Relaxed point defects in Na2CaCu2Si2Se6 (C2)

Each is one defect in a periodic cell, named by the atoms that it adds and removes. Nearby atoms may have rearranged, and its site needn't be the most stable one. Unless it was free, the lattice is the bulk crystal's, which may come from another functional.

One interstitial Se atom (Ca4Cu8Na8Se25Si8, charge -4), loosely relaxed in r2SCAN+rVV10:
53
Lattice="5.5839 -5.8255 -7.758 5.5839 5.8255 -7.758 7.9145 -5.8255 7.7189" pbc="T T T"
Se 12.591 -1.28 -13.074
Na 10.116 -2.075 -11.724
Se 8.055 1.862 -10.1
Se 11.126 -0.162 -9.851
Se 7.83 -1.816 -9.779
Se 11.24 -3.842 -9.526
Cu 15.738 -3.963 -9.246
Cu 8.899 -3.843 -9.184
Si 8.986 0.039 -8.985
Ca 12.449 -1.877 -7.9
Ca 5.929 -1.282 -7.56
Se 6.493 1.504 -7.042
Si 12.376 -5.805 -6.879
Cu 15.807 -3.918 -6.597
Si 8.736 -0.173 -6.605
Si 5.811 -5.694 -6.542
Cu 9.148 -3.863 -6.49
Se 6.79 -3.649 -6.167
Se 13.509 -3.904 -6.114
Se 10.247 -5.907 -5.995
Se 10.381 -1.917 -6.005
Se 17.105 -5.762 -5.908
Se 9.999 1.697 -5.761
Cu 5.106 0.855 -5.303
Na 8.226 -1.998 -4.151
Na 11.218 -7.917 -4.076
Na 11.383 -3.874 -4.112
Na 14.615 -1.941 -4.079
Na 7.635 1.735 -4.117
Na 4.861 -3.501 -3.834
Se 5.732 -0.748 -3.774
Se 12.35 -5.881 -2.157
Se 9.225 -3.873 -2.056
Se 9.103 -7.691 -2.049
Se 12.442 -1.798 -1.987
Se 2.223 -0.074 -1.968
Se 8.877 -0.076 -2.017
Se 12.513 -9.675 -1.75
Cu 7.01 -4.291 -1.451
Cu 13.639 -3.846 -1.54
Si 6.556 -0.197 -1.513
Si 10.229 -5.812 -1.354
Se 5.702 -2.408 -1.045
Ca 10.186 -1.798 -0.065
Ca 3.013 -2.3 0.175
Si 10.075 -5.739 0.98
Cu 6.638 -3.578 0.985
Se 11.204 -7.623 1.623
Se 7.904 -5.684 1.66
Se 10.985 -3.843 1.887
Se 7.966 -1.716 1.868
Na 8.888 -3.795 3.861
Si 8.01 -5.808 6.589

One interstitial Se atom (Ca4Cu8Na8Se25Si8, charge +3, atomic moments summing to 0.8 μB), loosely relaxed in r2SCAN+rVV10:
53
Lattice="5.5839 -5.8255 -7.758 5.5839 5.8255 -7.758 7.9145 -5.8255 7.7189" pbc="T T T"
Si 11 -0.266 -14.312
Na 10.03 -2.148 -11.567
Se 11.096 -0.007 -9.78
Se 7.767 -1.761 -9.729
Se 7.851 1.945 -9.559
Se 11.071 -3.889 -9.317
Cu 8.666 -3.918 -9.066
Cu 15.629 -3.858 -9.102
Si 8.962 0.035 -8.974
Ca 12.491 -1.762 -7.839
Cu 10.038 -3.675 -6.955
Se 7.642 -3.42 -6.917
Si 12.419 -5.851 -6.572
Si 9.104 0.057 -6.646
Cu 15.817 -3.898 -6.483
Cu 5.446 1.561 -6.43
Se 13.482 -3.891 -6.009
Se 6.51 3.612 -6.04
Se 10.086 1.983 -5.933
Se 16.817 -5.936 -5.781
Se 10.289 -5.785 -5.787
Se 10.369 -1.627 -5.76
Se 6.95 -0.078 -5.806
Se 6.923 -4.875 -5.225
Na 11.321 -7.842 -3.88
Na 4.359 -3.781 -3.865
Na 11.239 -3.757 -3.893
Na 14.528 -2.096 -3.924
Na 7.946 -2.005 -3.882
Na 7.855 2.087 -3.877
Se 9.044 -7.64 -2.032
Se 12.239 -5.71 -1.988
Se 5.58 -1.814 -1.951
Se 2.036 -0.092 -1.96
Se 8.818 0.053 -2.002
Se 8.975 -3.889 -1.907
Se 12.304 -1.805 -1.929
Se 12.369 -9.699 -1.759
Cu 6.662 -3.846 -1.404
Cu 13.455 -3.782 -1.293
Si 10.076 -5.768 -1.23
Si 6.707 -0.018 -1.138
Ca 13.369 -7.523 -0.102
Ca 10.029 -1.875 -0.099
Ca 3.4 -1.835 0.011
Si 10.094 -5.812 1.109
Cu 6.812 -3.825 1.266
Se 11.125 -3.896 1.804
Se 11.221 -7.661 1.891
Se 7.964 -5.793 1.937
Se 7.937 -1.864 1.93
Na 8.941 -3.816 3.898
Si 7.83 -5.805 6.6

One interstitial Se atom (Ca4Cu8Na8Se25Si8, charge +1, atomic moments summing to 0.8 μB), loosely relaxed in r2SCAN+rVV10:
53
Lattice="5.5839 -5.8255 -7.758 5.5839 5.8255 -7.758 7.9145 -5.8255 7.7189" pbc="T T T"
Si 11.099 -0.208 -14.266
Na 10.062 -2.126 -11.602
Se 7.763 -1.763 -9.775
Se 11.088 -0.028 -9.724
Se 7.869 1.932 -9.556
Se 11.124 -3.881 -9.362
Cu 8.733 -3.937 -9.199
Cu 15.653 -3.873 -9.103
Si 8.948 0.013 -8.933
Ca 12.462 -1.808 -7.78
Se 7.576 -3.417 -7.13
Cu 9.943 -3.651 -7.014
Si 12.4 -5.851 -6.566
Si 9.052 0.034 -6.595
Cu 15.806 -3.907 -6.424
Cu 5.487 1.644 -6.432
Se 13.48 -3.924 -5.96
Se 6.59 3.669 -6.008
Se 10.042 1.992 -5.948
Se 16.872 -5.944 -5.816
Se 10.264 -5.76 -5.806
Se 6.903 -0.09 -5.758
Se 10.346 -1.648 -5.743
Se 6.842 -4.646 -5.2
Na 11.277 -7.843 -3.896
Na 4.349 -3.784 -3.854
Na 11.23 -3.737 -3.898
Na 14.513 -2.106 -3.929
Na 7.925 -2.042 -3.909
Na 7.859 2.071 -3.888
Se 9.023 -7.659 -1.986
Se 12.221 -5.725 -2.016
Se 2.048 -0.117 -2.043
Se 8.835 0.03 -1.988
Se 8.984 -3.896 -1.88
Se 5.592 -1.819 -1.93
Se 12.324 -1.796 -1.88
Se 12.393 -9.695 -1.783
Cu 6.663 -3.861 -1.374
Cu 13.463 -3.808 -1.328
Si 10.076 -5.785 -1.21
Si 6.722 -0.017 -1.131
Ca 13.361 -7.486 -0.088
Ca 10.053 -1.885 -0.066
Ca 3.382 -1.812 0.003
Si 10.108 -5.831 1.132
Cu 6.777 -3.863 1.34
Se 11.141 -3.918 1.809
Se 11.249 -7.672 1.898
Se 7.977 -5.831 1.935
Se 7.921 -1.876 1.919
Na 8.943 -3.833 3.861
Si 7.878 -5.785 6.618

One interstitial Se atom (Ca4Cu8Na8Se25Si8, charge -1, atomic moments summing to 0.7 μB), relaxed in r2SCAN+rVV10:
53
Lattice="5.5839 -5.8255 -7.758 5.5839 5.8255 -7.758 7.9145 -5.8255 7.7189" pbc="T T T"
Si 11.365 -0.102 -14.227
Se 12.65 -0.952 -12.483
Na 10.085 -2.006 -11.605
Se 7.912 1.881 -9.766
Se 11.264 -3.913 -9.62
Se 7.841 -1.846 -9.623
Se 11.07 0.004 -9.52
Cu 8.948 -3.875 -9.089
Cu 15.699 -3.908 -9.1
Si 8.886 0.043 -8.872
Ca 12.342 -1.949 -7.756
Se 6.351 3.291 -7.014
Si 12.381 -5.815 -6.629
Si 8.935 0.015 -6.536
Cu 15.801 -3.952 -6.408
Cu 8.966 -3.851 -6.394
Cu 5.302 1.356 -6.378
Se 6.632 -3.748 -6.073
Se 17.035 -5.904 -5.861
Se 10.234 -5.812 -5.853
Se 13.474 -3.939 -5.909
Se 10.111 -1.834 -5.871
Se 10 1.938 -5.865
Se 6.853 -0.182 -5.605
Na 7.734 2.141 -4.007
Na 11.227 -7.808 -3.872
Na 4.601 -3.898 -3.916
Na 11.242 -3.755 -3.899
Na 7.888 -2.196 -3.868
Na 14.622 -2.01 -3.883
Se 12.34 -1.685 -2.065
Se 8.909 -0.025 -1.975
Se 9.037 -7.688 -1.858
Se 12.244 -5.719 -1.923
Se 5.632 -1.84 -1.922
Se 2.154 0.01 -1.95
Se 12.43 -9.675 -1.831
Se 9.029 -3.9 -1.819
Cu 6.707 -3.853 -1.284
Cu 13.449 -3.726 -1.252
Si 6.765 0.007 -1.199
Si 10.091 -5.802 -1.131
Ca 13.465 -7.605 -0.051
Ca 3.406 -1.879 -0.016
Ca 10.211 -1.876 -0.038
Si 10.049 -5.858 1.199
Cu 6.736 -3.893 1.391
Se 7.887 -1.874 1.842
Se 11.225 -7.692 1.888
Se 7.894 -5.901 1.945
Se 11.033 -3.947 1.942
Na 8.925 -3.803 3.914
Si 7.935 -5.758 6.646

One interstitial Se atom (Ca4Cu8Na8Se25Si8, charge -3, atomic moments summing to 0.5 μB), relaxed in r2SCAN+rVV10:
53
Lattice="5.5839 -5.8255 -7.758 5.5839 5.8255 -7.758 7.9145 -5.8255 7.7189" pbc="T T T"
Se 12.45 -1.485 -13.284
Na 10.108 -2.117 -11.721
Se 8.08 1.886 -10.118
Se 11.174 -0.155 -9.932
Se 7.856 -1.81 -9.792
Se 11.25 -3.829 -9.492
Cu 15.726 -3.901 -9.192
Cu 8.911 -3.845 -9.197
Si 9.046 0.052 -9.091
Ca 12.426 -1.831 -7.893
Ca 5.691 -1.616 -7.83
Se 6.593 1.084 -7.014
Si 12.357 -5.773 -6.832
Si 8.834 0.02 -6.731
Si 5.755 -5.689 -6.556
Cu 9.11 -3.864 -6.499
Cu 15.756 -3.892 -6.537
Se 13.45 -3.847 -6.076
Se 6.762 -3.674 -6.1
Se 10.208 -5.888 -5.982
Se 10.264 -1.867 -6.045
Se 17.068 -5.736 -5.893
Se 10.012 1.776 -5.748
Cu 5.047 0.718 -5.301
Na 11.215 -7.854 -4.053
Na 11.333 -3.825 -4.112
Na 8.294 -1.999 -4.073
Na 14.561 -1.911 -4.068
Na 7.635 1.74 -4.05
Na 4.899 -3.435 -3.797
Se 5.871 -0.733 -3.729
Se 12.331 -5.831 -2.199
Se 9.088 -7.661 -2.038
Se 9.229 -3.845 -2.023
Se 2.219 -0.061 -1.966
Se 8.914 -0.036 -1.951
Se 12.496 -1.882 -1.875
Se 12.493 -9.718 -1.848
Cu 13.735 -3.914 -1.456
Si 6.592 -0.17 -1.465
Si 10.223 -5.79 -1.354
Cu 7.017 -4.289 -1.44
Se 5.742 -2.398 -1.004
Ca 10.172 -1.781 -0.024
Ca 3.058 -2.268 0.095
Si 10.078 -5.719 0.979
Cu 6.696 -3.516 0.992
Se 11.181 -7.604 1.666
Se 7.904 -5.637 1.661
Se 11.063 -3.843 1.851
Se 7.968 -1.658 1.934
Na 8.929 -3.788 3.812
Si 8.004 -5.815 6.589

One interstitial Se atom (Ca4Cu8Na8Se25Si8, charge -5, atomic moments summing to 0.6 μB), loosely relaxed in r2SCAN+rVV10:
53
Lattice="5.5839 -5.8255 -7.758 5.5839 5.8255 -7.758 7.9145 -5.8255 7.7189" pbc="T T T"
Se 12.582 -1.315 -13.105
Na 10.109 -2.128 -11.74
Se 8.046 1.859 -10.16
Se 11.131 -0.177 -9.941
Se 7.821 -1.791 -9.757
Se 11.228 -3.774 -9.538
Cu 15.825 -3.91 -9.209
Cu 8.897 -3.827 -9.186
Si 9.019 0.068 -9.019
Ca 12.444 -1.871 -7.903
Ca 5.93 -1.288 -7.508
Se 6.531 1.517 -7.082
Si 12.367 -5.817 -6.862
Cu 15.745 -3.976 -6.625
Si 8.73 -0.138 -6.639
Si 5.82 -5.695 -6.547
Cu 9.158 -3.856 -6.476
Se 6.798 -3.662 -6.136
Se 10.228 -5.915 -5.977
Se 13.473 -3.91 -6.047
Se 10.381 -1.903 -5.993
Se 17.112 -5.768 -5.91
Se 9.974 1.676 -5.665
Cu 5.097 0.837 -5.394
Na 11.229 -7.9 -4.06
Na 11.359 -3.875 -4.101
Na 8.248 -1.912 -4.121
Na 14.622 -1.941 -4.084
Na 7.584 1.71 -4.082
Se 5.714 -0.757 -3.888
Na 4.893 -3.481 -3.808
Se 9.105 -7.681 -2.064
Se 12.346 -5.867 -2.133
Se 9.212 -3.85 -2.052
Se 12.441 -1.776 -1.973
Se 2.251 -0.077 -1.959
Se 8.902 0.016 -1.944
Se 12.599 -9.633 -1.772
Cu 13.651 -3.825 -1.569
Si 6.526 -0.178 -1.498
Si 10.209 -5.797 -1.365
Cu 7.009 -4.344 -1.429
Se 5.684 -2.504 -0.982
Ca 10.146 -1.758 -0.064
Ca 3.056 -2.337 0.171
Si 10.055 -5.766 0.965
Cu 6.611 -3.651 1.02
Se 11.164 -7.676 1.551
Se 7.9 -5.717 1.703
Se 10.993 -3.856 1.827
Se 7.945 -1.752 1.901
Na 8.94 -3.789 3.839
Si 8.033 -5.789 6.584

Na in place of one Si atom (Ca4Cu8Na9Se24Si7, charge +1, atomic moments summing to 1.5 μB), relaxed in r2SCAN+rVV10:
52
Lattice="5.5839 -5.8255 -7.758 5.5839 5.8255 -7.758 7.9145 -5.8255 7.7189" pbc="T T T"
Na 9.966 -2.027 -11.824
Se 7.793 -1.843 -9.794
Se 11.049 -0.072 -9.771
Se 11.127 -4.011 -9.71
Se 7.86 1.91 -9.702
Cu 15.552 -3.881 -9.379
Cu 8.802 -3.896 -9.118
Si 8.883 -0.006 -9
Cu 6.178 2.916 -8.289
Ca 12.317 -2.034 -7.891
Cu 15.863 -4.108 -6.769
Si 12.41 -5.868 -6.69
Se 17.583 -5.76 -6.698
Si 8.95 -0.044 -6.665
Cu 8.926 -3.882 -6.457
Cu 5.505 1.651 -6.133
Se 6.608 3.675 -6.095
Se 13.577 -4.02 -6.047
Se 10.111 -1.898 -5.96
Se 10.244 -5.817 -5.889
Se 6.701 -3.834 -5.941
Se 10.009 1.848 -5.925
Se 6.818 -0.243 -5.836
Na 7.715 -5.828 -4.13
Na 11.292 -7.779 -3.951
Na 4.501 -3.735 -4.019
Na 7.775 1.87 -3.973
Na 11.366 -3.802 -3.95
Na 7.885 -2.077 -3.922
Na 14.638 -1.964 -3.887
Se 8.886 -7.663 -2.118
Se 12.289 -9.71 -2.031
Se 12.228 -5.797 -1.994
Se 8.992 -3.967 -1.985
Se 5.585 -1.905 -1.977
Se 8.851 -0.086 -2.022
Se 12.388 -1.946 -1.937
Se 1.83 0.024 -1.546
Cu 6.678 -3.935 -1.443
Si 10.104 -5.871 -1.306
Si 6.69 -0.049 -1.258
Si 13.061 0.05 -1.056
Ca 13.454 -7.77 -0.152
Ca 10.116 -1.98 -0.102
Ca 3.457 -1.922 -0.026
Si 10.034 -5.937 1.022
Cu 6.744 -3.942 1.288
Se 11.168 -7.788 1.717
Se 7.891 -5.96 1.812
Se 11.084 -4.049 1.799
Se 7.884 -1.932 1.795
Na 8.955 -3.976 3.846

Na in place of one Si atom (Ca4Cu8Na9Se24Si7, charge -1), loosely relaxed in r2SCAN+rVV10:
52
Lattice="5.5839 -5.8255 -7.758 5.5839 5.8255 -7.758 7.9145 -5.8255 7.7189" pbc="T T T"
Na 10.215 -2.045 -11.812
Se 11.1 -0.078 -9.794
Se 7.856 -1.898 -9.726
Se 7.874 1.838 -9.693
Se 11.071 -4.003 -9.567
Cu 15.568 -3.795 -9.279
Si 8.976 -0.054 -8.979
Cu 8.743 -3.967 -8.893
Ca 12.352 -1.967 -7.837
Ca 5.689 -2.005 -7.719
Se 17.388 -5.791 -6.815
Cu 15.793 -4.003 -6.68
Si 9.08 -0.011 -6.652
Si 12.34 -5.833 -6.581
Na 6.748 -5.733 -6.466
Cu 5.628 1.847 -6.414
Cu 9.03 -3.725 -6.203
Se 10.239 1.851 -5.992
Se 10.154 -5.819 -5.872
Se 13.507 -3.96 -5.946
Se 6.943 -0.058 -5.929
Se 10.295 -1.76 -5.843
Se 6.806 -3.419 -5.565
Se 6.936 3.566 -5.597
Na 11.096 -7.824 -4.013
Na 4.588 -3.832 -3.976
Na 11.205 -3.894 -3.945
Na 14.64 -2.02 -3.86
Na 7.898 1.774 -3.862
Na 8.025 -1.849 -3.79
Se 12.298 -9.671 -2.064
Se 12.253 -1.977 -2.052
Se 8.898 -7.616 -2.042
Se 12.255 -5.91 -1.988
Se 8.992 -3.968 -1.895
Se 5.55 -1.888 -1.852
Se 8.831 -0.013 -1.845
Se 1.74 -0.045 -1.477
Cu 6.673 -3.922 -1.389
Cu 13.471 -3.943 -1.366
Si 10.097 -5.858 -1.225
Si 12.899 0.004 -1.151
Si 6.638 -0.029 -1.132
Ca 10.061 -2.033 -0.056
Ca 3.285 -2.102 0.091
Si 10.165 -5.899 1.095
Cu 6.968 -3.902 1.295
Se 11.252 -7.773 1.783
Se 11.242 -3.991 1.771
Se 8.041 -5.924 1.893
Se 7.923 -1.833 1.94
Na 9.06 -3.911 3.874

Na in place of one Si atom (Ca4Cu8Na9Se24Si7, charge -3), relaxed in r2SCAN+rVV10:
52
Lattice="5.5839 -5.8255 -7.758 5.5839 5.8255 -7.758 7.9145 -5.8255 7.7189" pbc="T T T"
Na 11.103 -0.027 -13.973
Na 10.119 -2.069 -11.706
Se 7.867 -1.92 -9.664
Se 11.097 -0.041 -9.745
Se 11.251 -3.962 -9.632
Se 7.859 1.887 -9.626
Cu 8.919 -3.984 -9.103
Cu 15.725 -3.872 -9.125
Si 8.939 -0.025 -8.97
Ca 12.337 -1.909 -7.841
Ca 5.655 -2.153 -7.74
Si 8.982 -0.004 -6.651
Si 12.298 -5.875 -6.611
Cu 15.617 -3.976 -6.37
Cu 5.663 1.922 -6.368
Cu 9.066 -3.786 -6.334
Se 10.068 1.922 -6.059
Se 13.266 -3.911 -5.951
Se 10.141 -5.868 -5.869
Se 10.218 -1.753 -5.876
Se 6.839 -0.101 -5.917
Se 6.834 -3.684 -5.701
Se 6.905 3.71 -5.573
Se 16.495 -5.937 -5.497
Na 11.213 -7.893 -3.975
Na 4.492 -3.835 -3.969
Na 14.612 -2.124 -3.962
Na 11.165 -3.874 -3.903
Na 7.896 -1.969 -3.855
Na 7.936 1.84 -3.898
Se 12.343 -1.904 -2.167
Se 12.4 -9.761 -2.102
Se 2.148 -0.054 -2.144
Se 9.003 -7.673 -1.951
Se 12.294 -5.911 -1.951
Se 5.575 -1.894 -1.86
Se 8.893 -0.042 -1.873
Se 9.086 -3.88 -1.79
Cu 6.744 -3.913 -1.402
Cu 13.426 -3.867 -1.404
Si 10.139 -5.836 -1.203
Si 6.703 -0.044 -1.162
Ca 3.107 -1.838 0.034
Ca 10.355 -1.783 0.051
Si 10.181 -5.874 1.11
Cu 6.782 -3.994 1.257
Se 11.229 -7.791 1.773
Se 11.249 -3.977 1.807
Se 7.836 -1.94 1.767
Se 8.025 -5.911 1.866
Na 9.029 -3.768 3.785
Si 7.887 -5.872 6.565

Na in place of one Si atom (Ca4Cu8Na9Se24Si7, charge +2, atomic moments summing to 0.8 μB), loosely relaxed in r2SCAN+rVV10:
52
Lattice="5.5839 -5.8255 -7.758 5.5839 5.8255 -7.758 7.9145 -5.8255 7.7189" pbc="T T T"
Na 10.019 -2.081 -11.754
Se 7.775 -1.828 -9.843
Se 11.181 -3.981 -9.727
Se 11.032 -0.057 -9.745
Se 7.813 1.914 -9.662
Cu 15.605 -3.906 -9.357
Cu 8.855 -3.844 -9.209
Si 8.856 -0.008 -9.003
Cu 6.197 2.953 -8.221
Ca 12.295 -2.034 -7.84
Si 12.422 -5.845 -6.682
Se 18.054 -5.472 -6.656
Cu 16.046 -4.064 -6.749
Si 8.905 -0.122 -6.672
Cu 8.683 -4.086 -6.622
Se 13.705 -4.05 -6.067
Se 9.902 -2.115 -6.064
Cu 5.515 1.656 -6.105
Se 6.428 -3.889 -6.015
Se 6.651 3.667 -6.027
Se 10.233 -5.799 -5.892
Se 10.008 1.717 -5.867
Se 6.774 -0.282 -5.833
Na 7.699 -5.89 -4.103
Na 11.223 -7.781 -3.98
Na 11.353 -3.73 -3.987
Na 7.79 1.827 -3.964
Na 7.862 -2.056 -3.887
Na 14.621 -1.977 -3.89
Na 4.398 -3.608 -3.836
Se 12.326 -9.678 -2.075
Se 8.881 -7.711 -2.072
Se 12.187 -5.751 -2.074
Se 8.944 -4.014 -2.046
Se 8.881 -0.099 -2.004
Se 5.598 -1.871 -1.941
Se 12.375 -1.893 -1.816
Se 1.957 0.024 -1.559
Cu 6.651 -3.917 -1.411
Si 10.086 -5.891 -1.326
Si 6.715 -0.018 -1.245
Ca 13.404 -7.637 -0.251
Ca 9.978 -2.089 -0.149
Ca 3.509 -2.009 0.042
Si 10.027 -5.921 1.013
Cu 6.716 -3.956 1.296
Se 11.22 -7.722 1.753
Se 7.893 -5.958 1.833
Se 11.084 -4.023 1.766
Se 7.846 -1.938 1.807
Na 8.986 -3.934 3.804
Si 7.625 -5.715 6.584

Na in place of one Si atom (Ca4Cu8Na9Se24Si7, charge -2, atomic moments summing to 0.5 μB), relaxed in r2SCAN+rVV10:
52
Lattice="5.5839 -5.8255 -7.758 5.5839 5.8255 -7.758 7.9145 -5.8255 7.7189" pbc="T T T"
Na 11.069 -0.06 -14.232
Na 10.164 -2.015 -11.727
Se 7.859 -1.884 -9.68
Se 11.11 -0.045 -9.714
Se 11.238 -3.954 -9.623
Se 7.896 1.885 -9.631
Cu 8.915 -3.917 -9.077
Cu 15.678 -3.91 -9.093
Si 8.956 -0.025 -8.941
Ca 12.345 -1.915 -7.813
Ca 5.683 -2.029 -7.708
Si 12.274 -5.863 -6.603
Si 8.999 -0.014 -6.614
Cu 15.585 -3.984 -6.348
Cu 9.081 -3.759 -6.348
Cu 5.674 1.904 -6.336
Se 10.093 1.899 -6.012
Se 10.119 -5.853 -5.875
Se 13.251 -3.915 -5.913
Se 6.823 -3.75 -5.835
Se 10.235 -1.759 -5.84
Se 6.866 -0.094 -5.849
Se 6.894 3.748 -5.653
Se 16.538 -5.944 -5.569
Na 11.139 -7.852 -3.983
Na 4.554 -3.906 -4.021
Na 14.632 -2.182 -3.961
Na 11.124 -3.872 -3.895
Na 7.852 -2.051 -3.894
Na 7.913 1.897 -3.902
Se 2.18 -0.043 -2.118
Se 12.396 -9.718 -2.031
Se 12.288 -5.885 -1.959
Se 12.348 -1.915 -2.003
Se 9.016 -7.69 -1.93
Se 5.57 -1.888 -1.879
Se 8.874 -0.06 -1.895
Se 9.067 -3.9 -1.788
Cu 6.727 -3.901 -1.378
Cu 13.494 -3.905 -1.363
Si 10.137 -5.84 -1.18
Si 6.692 -0.04 -1.162
Ca 3.193 -1.906 0.054
Ca 10.186 -1.828 0.108
Si 10.185 -5.884 1.137
Cu 6.805 -4.016 1.284
Se 11.229 -7.81 1.774
Se 11.264 -3.985 1.815
Se 7.779 -1.93 1.829
Se 8.039 -5.922 1.919
Na 9.075 -3.69 3.755
Si 7.908 -5.825 6.24

Na in place of one Se atom (Ca4Cu8Na9Se23Si8, charge +1), loosely relaxed in r2SCAN+rVV10:
52
Lattice="5.5839 -5.8255 -7.758 5.5839 5.8255 -7.758 7.9145 -5.8255 7.7189" pbc="T T T"
Si 11.238 -0.02 -14.408
Na 10.123 -2.11 -11.666
Se 11.366 -3.978 -9.67
Se 11.176 -0.08 -9.71
Se 7.957 1.88 -9.629
Se 7.908 -1.966 -9.498
Cu 9.059 -4.088 -9.411
Cu 15.752 -3.964 -9.15
Si 9.025 -0.004 -8.927
Ca 12.412 -2.001 -7.792
Cu 8.458 -2.877 -7.288
Si 9.069 0.019 -6.606
Si 12.035 -5.958 -6.473
Cu 15.679 -4.027 -6.487
Cu 5.679 1.913 -6.397
Se 13.365 -4.046 -5.989
Se 17.024 -5.897 -5.861
Se 6.806 -3.987 -5.911
Se 10.116 -1.879 -5.908
Se 6.885 -0.048 -5.895
Se 10.104 1.926 -5.902
Se 6.825 3.955 -5.918
Na 11.434 -7.915 -3.951
Na 11.367 -3.788 -3.958
Na 14.55 -2.151 -4.019
Na 7.915 -5.84 -3.918
Na 4.5 -3.759 -3.919
Na 7.926 -1.936 -3.901
Na 7.934 1.852 -3.878
Se 9.112 -7.721 -1.989
Se 12.355 -5.881 -2.015
Se 9.125 -3.971 -1.979
Se 5.719 -1.903 -1.987
Se 2.184 -0.163 -2.021
Se 12.489 -9.782 -1.92
Se 12.42 -1.911 -1.925
Se 8.925 -0.074 -1.868
Cu 6.797 -3.916 -1.379
Cu 13.552 -3.922 -1.401
Si 10.214 -5.856 -1.223
Si 6.762 -0.07 -1.053
Ca 3.567 -1.898 -0.053
Ca 13.429 -7.756 -0.017
Ca 10.176 -1.948 -0.025
Si 10.172 -5.872 1.11
Cu 6.841 -3.89 1.328
Se 11.197 -7.794 1.809
Se 8.012 -5.891 1.842
Se 11.27 -3.98 1.808
Se 7.942 -1.883 1.807
Na 9.03 -3.824 3.774
Si 7.959 -5.871 6.503

Na in place of one Se atom (Ca4Cu8Na9Se23Si8, charge +3), relaxed in r2SCAN+rVV10:
52
Lattice="5.5839 -5.8255 -7.758 5.5839 5.8255 -7.758 7.9145 -5.8255 7.7189" pbc="T T T"
Si 11.177 -0.003 -14.375
Na 10.029 -2.109 -11.657
Se 7.825 1.71 -9.768
Se 11.103 -0.091 -9.712
Se 11.371 -3.949 -9.625
Se 7.876 -2.032 -9.449
Cu 9.077 -4.094 -9.335
Cu 15.757 -3.981 -9.198
Si 8.959 -0.06 -8.916
Ca 12.347 -1.899 -7.764
Cu 8.4 -2.903 -7.219
Si 12.931 -5.849 -6.758
Si 9.029 0.019 -6.588
Cu 15.745 -3.975 -6.475
Cu 5.646 1.914 -6.389
Se 16.947 -5.92 -5.871
Se 6.718 -3.971 -5.86
Se 10.071 -1.884 -5.876
Se 6.857 -0.029 -5.857
Se 10.084 1.952 -5.921
Se 6.738 3.964 -5.86
Se 13.423 -3.905 -5.848
Na 7.786 -5.85 -3.856
Na 4.454 -3.79 -3.914
Na 7.824 -1.996 -3.916
Na 14.642 -2.024 -3.894
Na 7.91 1.91 -3.908
Na 11.348 -8.043 -3.839
Na 11.281 -3.64 -3.831
Se 12.261 -5.887 -2.057
Se 12.489 -9.769 -1.894
Se 9.037 -7.765 -1.931
Se 9.046 -3.999 -1.946
Se 12.438 -1.895 -1.916
Se 2.185 -0.147 -1.946
Se 8.967 -0.126 -1.934
Se 5.635 -1.925 -1.826
Cu 6.736 -3.958 -1.366
Cu 13.463 -3.95 -1.368
Si 10.15 -5.888 -1.21
Si 6.775 -0.061 -1.246
Ca 3.231 -2.166 -0.157
Ca 10.229 -2.036 -0.054
Ca 13.387 -7.708 -0.007
Si 10.138 -5.868 1.122
Cu 6.801 -3.925 1.28
Se 11.244 -3.999 1.831
Se 11.189 -7.752 1.863
Se 7.99 -5.864 1.906
Se 7.939 -1.926 1.944
Na 9.107 -3.918 3.883
Si 7.947 -5.851 6.545

Na in place of one Se atom (Ca4Cu8Na9Se23Si8, charge -1), loosely relaxed in r2SCAN+rVV10:
52
Lattice="5.5839 -5.8255 -7.758 5.5839 5.8255 -7.758 7.9145 -5.8255 7.7189" pbc="T T T"
Na 9.919 -2.192 -11.612
Se 7.875 1.857 -9.801
Se 11.103 -0.112 -9.705
Se 11.236 -4.005 -9.646
Se 7.818 -1.914 -9.614
Cu 15.681 -4.045 -9.155
Cu 8.919 -3.947 -9.037
Si 8.909 -0.004 -8.993
Ca 12.302 -2.017 -7.781
Ca 5.628 -1.903 -7.632
Si 8.943 0.103 -6.661
Cu 5.776 2.525 -6.673
Si 12.349 -5.901 -6.63
Cu 15.912 -4.127 -6.516
Si 5.82 4.861 -6.478
Cu 8.991 -3.746 -6.327
Se 13.516 -4.038 -6.004
Se 6.758 0.296 -5.99
Se 10.009 2.017 -5.974
Se 17.065 -6.117 -5.875
Se 10.135 -5.837 -5.927
Se 6.705 -3.786 -5.867
Se 10.101 -1.703 -5.862
Na 7.702 -5.757 -4.098
Na 4.517 -3.915 -4.039
Na 11.278 -3.825 -3.973
Na 14.593 -2.039 -3.979
Na 7.621 -1.858 -4.049
Na 7.89 1.906 -3.878
Na 11.37 -7.924 -3.83
Se 12.302 -1.764 -2.211
Se 9.022 -7.76 -1.96
Se 9.027 -3.994 -1.965
Se 8.837 -0.159 -1.973
Se 2.123 -0.059 -1.982
Se 12.29 -5.825 -1.938
Se 5.489 -1.951 -1.821
Se 12.446 -9.858 -1.595
Cu 6.708 -3.925 -1.408
Cu 13.461 -3.719 -1.423
Si 10.135 -5.87 -1.206
Si 6.679 -0.116 -1.189
Si 13.537 -0.21 -1.013
Ca 10.283 -2.009 -0.081
Ca 2.947 -1.949 0.047
Si 10.113 -5.882 1.126
Cu 6.759 -3.91 1.327
Se 11.184 -7.783 1.825
Se 7.924 -5.911 1.831
Se 11.201 -4.031 1.841
Se 7.912 -1.919 1.832
Na 8.938 -3.92 3.876
